Relaxed structures: P6/mmm TaB2(10-12) on Pc Ag2ZnSiS4(010)

5 cells of TaB2(10-12) on 2 of Ag2ZnSiS4(010), with [10-1-1] along [100]; the film is strained by +2.4% and +1.5% in the plane and −0.6% along its normal. The learned potential PET-MAD placed the film on the substrate, for up to three pairs of terminations. DFT then relaxed up to 6 Å on each side of the interface, with the rest of the substrate held and the rest of the film rigid, and the same atoms of each slab alone.

The interface (24 Ag, 80 B, 48 S, 12 Si, 40 Ta and 12 Zn atoms), relaxed in r2SCAN+rVV10:
216
Lattice="6.4021 0 0 -0.1298 15.7153 0 0 0 43.2" pbc="T T F"
S 3.693 6.219 6.698
S 3.628 14.077 6.698
S 4.041 1.838 7.022
S 3.976 9.695 7.022
S 1.083 0.064 7.625
Ag 5.93 5.83 7.578
S 1.018 7.921 7.625
Ag 5.865 13.687 7.578
Si 3.239 0.031 7.838
Zn 6.156 1.883 7.763
Si 3.174 7.889 7.838
Zn 6.091 9.741 7.763
Ag 3.35 4.118 8.051
Ag 3.285 11.976 8.051
S 0.747 3.829 8.396
S 0.682 11.687 8.396
S 3.788 7.838 9.924
S 3.723 15.696 9.924
Ag -0.065 7.834 9.979
Ag -0.13 15.692 9.979
Si 0.008 3.986 10.401
Si -0.057 11.844 10.401
S 4.279 4.074 10.47
S 4.214 11.932 10.47
Ag 3.086 1.981 11.235
S 0.851 5.757 11.226
Zn 3.191 5.993 11.176
Ag 3.022 9.839 11.235
S 0.786 13.615 11.226
Zn 3.127 13.851 11.176
S 0.596 2.172 11.371
S 0.531 10.03 11.371
S 3.778 6.128 13.448
S 3.713 13.986 13.448
S 4.054 1.79 13.604
Zn 6.378 2.027 13.62
Ag 6.261 5.905 13.582
S 3.99 9.647 13.604
Zn 6.313 9.884 13.62
Ag 6.196 13.762 13.582
S 1.091 0.139 14.373
S 1.026 7.997 14.373
Si 3.217 0.037 14.472
Si 3.152 7.895 14.472
Ag 3.169 3.929 14.676
Ag 3.104 11.786 14.676
S 0.648 3.872 14.848
S 0.583 11.729 14.848
S 3.817 7.801 16.498
S 3.752 15.658 16.498
Ag 0 0 16.67
Ag -0.065 7.858 16.67
Si -0.017 3.966 16.875
Si -0.082 11.823 16.875
S 4.26 4.068 16.974
S 4.195 11.926 16.974
S 0.821 5.719 17.742
Zn 3.145 5.956 17.726
S 0.756 13.576 17.742
Zn 3.08 13.813 17.726
Ag 3.092 1.976 17.765
Ag 3.027 9.834 17.765
S 0.61 2.199 17.899
S 0.545 10.057 17.899
S 3.719 6.235 19.979
Ag 6.194 6.341 19.989
S 3.596 14.016 20.036
Ag 6.058 14.005 19.971
Zn 6.307 2.018 20.107
Zn 6.272 9.939 20.132
S 3.986 1.792 20.181
S 3.945 9.738 20.186
S 1.008 0.192 21.002
S 0.526 4.055 20.954
Si 3.148 0.067 21.109
Ag 3.051 3.995 21.104
Si 3.159 7.977 21.094
S 1.014 8.177 21.117
S 0.421 11.915 21.23
Ag 2.956 11.839 21.271
Si 0.02 4.048 23.004
S 3.898 7.7 23.08
S 3.742 0.033 23.18
Si 6.117 11.944 23.224
Ag 6.223 0.098 23.334
S 4.333 4.143 23.314
Ag -0.023 8.013 23.531
S 4.062 11.917 23.552
S 0.966 2.312 23.827
S 1.102 5.74 23.765
S 0.831 13.621 24.099
S 0.943 10.395 24.18
Zn 3.388 13.947 24.779
Ag 3.452 2.328 24.914
Zn 3.491 5.786 24.872
Ag 3.432 9.336 24.92
Ta 0.853 2.577 26.232
Ta 0.841 5.77 26.186
Ta 0.793 8.959 26.242
Ta 0.781 12.034 26.159
Ta 0.744 15.104 26.216
B 4.957 2.578 26.588
B 4.94 5.749 26.562
B 4.918 8.909 26.593
B 4.903 12.023 26.634
B 4.862 15.131 26.572
B 5.667 0.997 26.812
B 5.643 4.164 26.789
B 5.63 7.333 26.828
B 5.592 10.483 26.93
B 5.583 13.573 26.934
Ta 3.333 1.017 27.521
Ta 3.286 4.171 27.512
Ta 3.281 7.315 27.482
Ta 3.258 13.599 27.507
Ta 3.282 10.466 27.562
B 0.91 1.028 27.935
B 0.868 4.174 27.93
B 0.857 7.318 27.933
B 0.841 10.452 27.941
B 0.814 13.61 27.94
B 1.679 2.598 28.399
B 1.652 5.745 28.377
B 1.636 8.877 28.394
B 1.616 12.033 28.361
B 1.588 15.174 28.379
Ta 5.674 2.601 28.893
Ta 5.638 5.744 28.865
Ta 5.628 8.885 28.895
Ta 5.599 12.033 28.919
Ta 5.57 15.169 28.885
B 3.248 2.594 29.302
B 3.219 5.748 29.3
B 3.197 8.884 29.315
B 3.169 12.037 29.327
B 3.146 15.168 29.317
B 4.038 1.026 29.77
B 4.008 4.173 29.76
B 3.983 7.312 29.765
B 3.963 10.456 29.781
B 3.942 13.602 29.781
Ta 1.55 10.453 30.249
Ta 1.527 13.602 30.244
Ta 1.627 1.029 30.256
Ta 1.59 4.177 30.256
Ta 1.571 7.31 30.259
B 5.592 1.03 30.724
B 5.565 4.175 30.718
B 5.539 7.312 30.72
B 5.517 10.454 30.734
B 5.49 13.607 30.733
B 6.351 2.599 31.183
B 6.326 5.742 31.181
B 6.3 8.884 31.187
B 6.284 12.027 31.188
B 6.251 15.174 31.184
Ta 3.931 2.601 31.645
Ta 3.905 5.745 31.645
Ta 3.879 8.888 31.645
Ta 3.853 12.031 31.645
Ta 3.828 15.174 31.645
B 1.502 2.601 32.093
B 1.476 5.744 32.093
B 1.45 8.887 32.093
B 1.425 12.03 32.093
B 1.399 15.173 32.093
B 2.297 1.028 32.547
B 2.271 4.172 32.547
B 2.245 7.315 32.547
B 2.219 10.458 32.547
B 2.193 13.601 32.547
Ta 6.293 1.029 33.044
Ta 6.267 4.172 33.044
Ta 6.241 7.315 33.044
Ta 6.215 10.458 33.044
Ta 6.189 13.601 33.044
B 3.874 1.029 33.473
B 3.848 4.172 33.473
B 3.822 7.315 33.473
B 3.796 10.458 33.473
B 3.77 13.601 33.473
B 4.672 2.599 33.934
B 4.646 5.742 33.934
B 4.62 8.885 33.934
B 4.595 12.028 33.934
B 4.569 15.171 33.934
Ta 2.198 2.599 34.353
Ta 2.172 5.742 34.353
Ta 2.146 8.886 34.353
Ta 2.12 12.029 34.353
Ta 2.095 15.172 34.353
B 6.22 2.599 35.042
B 6.194 5.742 35.042
B 6.168 8.885 35.042
B 6.142 12.028 35.042
B 6.116 15.171 35.042
B 0.593 1.028 35.484
B 0.567 4.171 35.484
B 0.541 7.314 35.484
B 0.515 10.458 35.484
B 0.489 13.601 35.484
Ta 4.489 1.029 35.705
Ta 4.463 4.172 35.705
Ta 4.437 7.315 35.705
Ta 4.411 10.458 35.705
Ta 4.385 13.601 35.705
B 2.201 1.026 36.26
B 2.175 4.17 36.26
B 2.149 7.313 36.26
B 2.123 10.456 36.26
B 2.097 13.599 36.26
B 2.984 2.599 36.512
B 2.958 5.742 36.512
B 2.933 8.885 36.512
B 2.907 12.028 36.512
B 2.881 15.171 36.512

The strained slab of P6/mmm TaB2(10-12) alone (80 B and 40 Ta atoms), relaxed in r2SCAN+rVV10:
120
Lattice="6.4021 0 0 -0.1298 15.7153 0 0 0 24" pbc="T T F"
Ta 0.735 2.614 6.913
Ta 0.709 5.757 6.913
Ta 0.683 8.899 6.913
Ta 0.657 12.043 6.913
Ta 0.631 15.185 6.913
B 5.405 1.036 6.988
B 5.378 4.179 6.987
B 5.352 7.322 6.987
B 5.327 10.465 6.988
B 5.3 13.608 6.986
B 4.825 2.604 7.168
B 4.799 5.747 7.168
B 4.773 8.89 7.168
B 4.747 12.033 7.168
B 4.721 15.176 7.168
Ta 3.275 1.033 8.113
Ta 3.249 4.176 8.113
Ta 3.223 7.319 8.113
Ta 3.197 10.462 8.113
Ta 3.171 13.605 8.113
B 0.894 1.036 8.587
B 0.868 4.179 8.587
B 0.842 7.322 8.587
B 0.816 10.465 8.587
B 0.79 13.608 8.587
B 1.652 2.604 9.015
B 1.626 5.747 9.015
B 1.6 8.89 9.015
B 1.574 12.033 9.015
B 1.548 15.176 9.015
Ta 5.634 2.607 9.495
Ta 5.608 5.75 9.495
Ta 5.582 8.893 9.495
Ta 5.556 12.036 9.495
Ta 5.53 15.179 9.495
B 3.221 2.606 9.921
B 3.195 5.749 9.921
B 3.169 8.892 9.921
B 3.143 12.035 9.921
B 3.117 15.178 9.921
B 4.011 1.033 10.36
B 3.986 4.176 10.359
B 3.96 7.319 10.36
B 3.934 10.462 10.36
B 3.908 13.605 10.359
Ta 1.584 1.032 10.864
Ta 1.558 4.175 10.864
Ta 1.532 7.319 10.864
Ta 1.506 10.461 10.864
Ta 1.48 13.605 10.864
B 5.561 1.035 11.315
B 5.535 4.178 11.315
B 5.509 7.321 11.315
B 5.483 10.464 11.315
B 5.457 13.607 11.315
B 6.313 2.604 11.79
B 6.287 5.747 11.79
B 6.261 8.89 11.79
B 6.236 12.033 11.79
B 6.21 15.176 11.79
Ta 3.897 2.606 12.252
Ta 3.871 5.749 12.252
Ta 3.845 8.892 12.252
Ta 3.819 12.035 12.252
Ta 3.793 15.179 12.252
B 1.468 2.606 12.7
B 1.442 5.749 12.7
B 1.416 8.892 12.7
B 1.39 12.035 12.7
B 1.365 15.178 12.7
B 2.263 1.033 13.154
B 2.237 4.176 13.154
B 2.211 7.319 13.154
B 2.185 10.463 13.154
B 2.159 13.606 13.154
Ta 6.259 1.033 13.652
Ta 6.233 4.176 13.652
Ta 6.207 7.32 13.652
Ta 6.181 10.463 13.652
Ta 6.155 13.606 13.652
B 3.84 1.034 14.08
B 3.814 4.177 14.08
B 3.788 7.32 14.08
B 3.762 10.463 14.08
B 3.736 13.606 14.08
B 4.638 2.604 14.541
B 4.612 5.747 14.541
B 4.586 8.89 14.541
B 4.56 12.033 14.541
B 4.535 15.176 14.541
Ta 2.164 2.604 14.96
Ta 2.138 5.747 14.96
Ta 2.112 8.89 14.96
Ta 2.086 12.034 14.96
Ta 2.06 15.177 14.96
B 6.186 2.604 15.649
B 6.16 5.747 15.649
B 6.134 8.89 15.649
B 6.108 12.033 15.649
B 6.082 15.176 15.649
B 0.558 1.033 16.091
B 0.532 4.176 16.091
B 0.506 7.319 16.091
B 0.48 10.462 16.091
B 0.455 13.605 16.091
Ta 4.454 1.034 16.312
Ta 4.428 4.177 16.312
Ta 4.403 7.32 16.312
Ta 4.377 10.463 16.312
Ta 4.351 13.606 16.312
B 2.167 1.031 16.867
B 2.14 4.174 16.867
B 2.114 7.317 16.867
B 2.089 10.46 16.867
B 2.063 13.604 16.867
B 2.95 2.603 17.119
B 2.924 5.747 17.119
B 2.898 8.89 17.119
B 2.873 12.033 17.119
B 2.847 15.176 17.119

The interface (24 Ag, 80 B, 48 S, 12 Si, 40 Ta and 12 Zn atoms), relaxed in r2SCAN+rVV10:
216
Lattice="6.4021 0 0 -0.1298 15.7153 0 0 0 43.2" pbc="T T F"
S 3.693 6.219 6.756
S 3.628 14.077 6.756
S 4.041 1.838 7.08
S 3.976 9.695 7.08
Ag 5.93 5.83 7.636
Ag 5.865 13.687 7.636
S 1.083 0.064 7.683
S 1.018 7.921 7.683
Zn 6.156 1.883 7.821
Zn 6.091 9.741 7.821
Si 3.239 0.031 7.896
Si 3.174 7.889 7.896
Ag 3.35 4.118 8.109
Ag 3.285 11.976 8.109
S 0.747 3.829 8.454
S 0.682 11.687 8.454
Ag -0.065 7.834 10.037
S 3.788 7.838 9.982
Ag -0.13 15.692 10.037
S 3.723 15.696 9.982
Si 0.008 3.986 10.46
S 4.279 4.074 10.529
Si -0.057 11.844 10.46
S 4.214 11.932 10.529
Zn 3.191 5.993 11.234
Zn 3.127 13.851 11.234
Ag 3.086 1.981 11.293
S 0.851 5.757 11.284
Ag 3.022 9.839 11.293
S 0.786 13.615 11.284
S 0.596 2.172 11.429
S 0.531 10.03 11.429
S 3.778 6.128 13.506
S 3.713 13.986 13.506
Ag 6.261 5.905 13.64
Ag 6.196 13.762 13.64
S 4.054 1.79 13.663
Zn 6.378 2.027 13.679
S 3.99 9.647 13.663
Zn 6.313 9.884 13.679
S 1.091 0.139 14.431
S 1.026 7.997 14.431
Si 3.217 0.037 14.53
Si 3.152 7.895 14.53
Ag 3.169 3.929 14.734
Ag 3.104 11.786 14.734
S 0.648 3.872 14.906
S 0.583 11.729 14.906
S 3.817 7.801 16.557
S 3.752 15.658 16.557
Ag 0 0 16.729
Ag -0.065 7.858 16.729
Si -0.017 3.966 16.933
Si -0.082 11.823 16.933
S 4.26 4.068 17.032
S 4.195 11.926 17.032
Ag 3.092 1.976 17.823
S 0.821 5.719 17.8
Zn 3.145 5.956 17.784
Ag 3.027 9.834 17.823
S 0.756 13.576 17.8
Zn 3.08 13.813 17.784
S 0.61 2.199 17.957
S 0.545 10.057 17.957
S 3.8 6.096 20.001
S 3.748 14.009 19.997
S 4.072 9.551 20.121
S 4.08 1.71 20.184
Zn 0.013 1.971 20.244
Ag 6.256 5.874 20.17
Zn -0.035 9.916 20.211
Ag 6.253 13.802 20.205
S 1.065 7.98 20.804
Ag 3.148 11.738 20.907
Ag 3.157 3.868 21.034
Si 3.172 7.856 21.035
Si 3.087 15.71 21.118
S 1.074 0.134 21.22
S 0.681 3.888 21.432
S 0.696 11.715 21.436
Ag 6.239 7.739 22.985
S 3.741 7.773 23.077
S 3.787 15.54 23.118
S 4.273 11.848 23.196
S 4.246 4.091 23.317
Si -0.031 4.045 23.439
Si -0.022 11.593 23.446
Ag 0.007 15.633 23.774
S 0.773 5.831 24.397
Zn 3.182 5.888 24.415
S 0.625 9.774 24.395
Ag 3.237 9.962 24.447
Ag 3.277 1.903 24.464
Zn 3.289 13.607 24.454
S 0.686 2.386 24.561
S 0.812 13.251 24.554
B 4.628 1.45 26.227
B 4.657 4.6 26.199
B 4.677 7.76 26.207
B 4.565 10.941 26.187
B 4.497 14.075 26.198
B 3.904 6.188 26.427
B 3.891 3.016 26.488
B 3.872 9.332 26.502
B 3.812 12.511 26.5
B 3.749 15.628 26.5
Ta 6.255 6.164 26.942
Ta 6.209 9.388 26.913
Ta 6.236 3.007 26.975
Ta 6.167 12.531 26.988
Ta 6.085 15.625 27.052
B 2.304 6.194 27.343
B 2.278 9.341 27.347
B 2.176 15.628 27.331
B 2.319 3.046 27.371
B 2.247 12.484 27.379
B 1.551 4.619 27.727
B 1.527 7.766 27.703
B 1.501 10.915 27.74
B 1.558 1.478 27.769
B 1.456 14.061 27.768
Ta 3.935 1.492 28.436
Ta 3.925 4.626 28.391
Ta 3.899 7.767 28.374
Ta 3.881 10.898 28.415
Ta 3.84 14.046 28.416
B -0.058 7.772 28.727
B -0.089 10.912 28.745
B 6.377 1.486 28.781
B -0.036 4.621 28.753
B 6.277 14.051 28.782
B 5.559 6.199 29.223
B 5.542 9.336 29.226
B 5.581 3.058 29.259
B 5.508 12.48 29.258
B 5.473 15.628 29.266
Ta 1.585 3.063 29.742
Ta 1.558 6.201 29.726
Ta 1.533 9.33 29.731
Ta 1.509 12.474 29.739
Ta 1.484 15.624 29.749
B 4.018 3.059 30.218
B 3.996 6.196 30.202
B 3.972 9.336 30.2
B 3.938 12.477 30.214
B 3.903 15.624 30.216
B 3.186 7.766 30.647
B 3.233 1.484 30.674
B 3.211 4.63 30.652
B 3.16 10.909 30.661
B 3.124 14.053 30.669
Ta 5.657 1.487 31.105
Ta 5.646 4.628 31.104
Ta 5.616 7.771 31.094
Ta 5.591 10.907 31.1
Ta 5.551 14.053 31.102
B 1.683 1.481 31.582
B 1.657 4.624 31.582
B 1.631 7.768 31.582
B 1.605 10.911 31.582
B 1.579 14.054 31.582
B 0.898 3.054 32.042
B 0.872 6.197 32.042
B 0.846 9.34 32.042
B 0.82 12.483 32.042
B 0.794 15.626 32.042
Ta 3.325 3.053 32.518
Ta 3.299 6.196 32.518
Ta 3.274 9.339 32.518
Ta 3.248 12.482 32.518
Ta 3.222 15.625 32.518
B 5.75 3.053 32.978
B 5.724 6.196 32.978
B 5.698 9.339 32.978
B 5.672 12.482 32.978
B 5.646 15.626 32.978
B 4.974 1.483 33.425
B 4.948 4.626 33.425
B 4.922 7.769 33.425
B 4.896 10.912 33.425
B 4.87 14.056 33.425
Ta 0.983 1.483 33.873
Ta 0.957 4.626 33.873
Ta 0.931 7.769 33.873
Ta 0.905 10.913 33.873
Ta 0.879 14.056 33.873
B 3.406 1.483 34.349
B 3.38 4.626 34.349
B 3.354 7.769 34.349
B 3.328 10.912 34.349
B 3.302 14.055 34.349
B 2.595 3.057 34.787
B 2.57 6.2 34.787
B 2.544 9.343 34.787
B 2.518 12.486 34.787
B 2.492 15.63 34.787
Ta 5.036 3.054 35.247
Ta 5.01 6.197 35.247
Ta 4.984 9.34 35.247
Ta 4.958 12.483 35.247
Ta 4.932 15.627 35.247
B 0.9 3.053 36.13
B 0.875 6.197 36.13
B 0.849 9.339 36.13
B 0.823 12.483 36.13
B 0.797 15.626 36.13
B 0.255 1.478 36.154
B 0.229 4.621 36.154
B 0.203 7.764 36.154
B 0.177 10.907 36.154
B 0.151 14.05 36.154
Ta 2.615 1.492 36.477
Ta 2.589 4.635 36.477
Ta 2.563 7.778 36.477
Ta 2.537 10.921 36.477
Ta 2.511 14.065 36.477

The strained slab of P6/mmm TaB2(10-12) alone (80 B and 40 Ta atoms), relaxed in r2SCAN+rVV10:
120
Lattice="6.4021 0 0 -0.1298 15.7153 0 0 0 24" pbc="T T F"
B 4.729 1.489 6.844
B 4.703 4.632 6.845
B 4.677 7.775 6.845
B 4.651 10.918 6.844
B 4.625 14.061 6.845
B 3.929 3.06 7.112
B 3.903 6.203 7.112
B 3.877 9.346 7.112
B 3.852 12.489 7.112
B 3.826 15.632 7.112
Ta 6.229 3.064 7.687
Ta 6.203 6.207 7.687
Ta 6.177 9.35 7.687
Ta 6.151 12.493 7.687
Ta 6.125 15.636 7.687
B 2.326 3.062 7.931
B 2.3 6.205 7.931
B 2.274 9.348 7.931
B 2.248 12.491 7.931
B 2.222 15.634 7.931
B 1.581 1.491 8.367
B 1.555 4.634 8.367
B 1.529 7.777 8.367
B 1.503 10.92 8.367
B 1.477 14.063 8.367
Ta 3.94 1.491 9.036
Ta 3.914 4.634 9.036
Ta 3.888 7.777 9.036
Ta 3.862 10.92 9.036
Ta 3.836 14.064 9.036
B 0.013 1.491 9.428
B -0.013 4.634 9.428
B -0.039 7.777 9.428
B -0.065 10.92 9.428
B -0.091 14.063 9.428
B 5.593 3.064 9.888
B 5.567 6.207 9.888
B 5.541 9.35 9.888
B 5.516 12.493 9.888
B 5.489 15.636 9.888
Ta 1.607 3.062 10.379
Ta 1.582 6.205 10.379
Ta 1.556 9.348 10.379
Ta 1.53 12.491 10.379
Ta 1.504 15.634 10.379
B 4.035 3.062 10.844
B 4.009 6.205 10.844
B 3.983 9.348 10.844
B 3.957 12.491 10.844
B 3.931 15.634 10.844
B 3.257 1.492 11.3
B 3.231 4.635 11.3
B 3.205 7.778 11.3
B 3.179 10.921 11.3
B 3.153 14.064 11.3
Ta 5.681 1.493 11.747
Ta 5.655 4.636 11.747
Ta 5.63 7.779 11.747
Ta 5.604 10.922 11.747
Ta 5.578 14.065 11.747
B 1.702 1.491 12.221
B 1.676 4.634 12.221
B 1.65 7.777 12.221
B 1.624 10.92 12.221
B 1.598 14.063 12.221
B 0.917 3.063 12.681
B 0.891 6.206 12.681
B 0.865 9.349 12.681
B 0.84 12.492 12.681
B 0.814 15.635 12.681
Ta 3.345 3.062 13.157
Ta 3.319 6.205 13.157
Ta 3.293 9.348 13.157
Ta 3.267 12.492 13.157
Ta 3.241 15.635 13.157
B 5.769 3.063 13.616
B 5.743 6.206 13.616
B 5.717 9.349 13.616
B 5.691 12.492 13.616
B 5.665 15.635 13.616
B 4.993 1.493 14.063
B 4.967 4.636 14.063
B 4.941 7.779 14.063
B 4.915 10.922 14.063
B 4.889 14.065 14.063
Ta 1.002 1.493 14.512
Ta 0.976 4.636 14.512
Ta 0.95 7.779 14.512
Ta 0.924 10.922 14.512
Ta 0.898 14.065 14.512
B 3.425 1.492 14.987
B 3.399 4.635 14.987
B 3.373 7.778 14.987
B 3.347 10.921 14.987
B 3.321 14.064 14.987
B 2.615 3.067 15.426
B 2.589 6.21 15.426
B 2.563 9.353 15.426
B 2.537 12.496 15.426
B 2.511 15.639 15.426
Ta 5.055 3.064 15.886
Ta 5.029 6.207 15.886
Ta 5.003 9.35 15.886
Ta 4.977 12.493 15.886
Ta 4.951 15.636 15.886
B 0.274 1.487 16.793
B 0.92 3.063 16.768
B 0.248 4.63 16.793
B 0.894 6.206 16.768
B 0.222 7.773 16.793
B 0.868 9.349 16.768
B 0.196 10.916 16.793
B 0.842 12.492 16.768
B 0.17 14.059 16.793
B 0.816 15.635 16.768
Ta 2.634 1.502 17.116
Ta 2.608 4.645 17.116
Ta 2.582 7.788 17.116
Ta 2.556 10.931 17.116
Ta 2.53 14.074 17.116
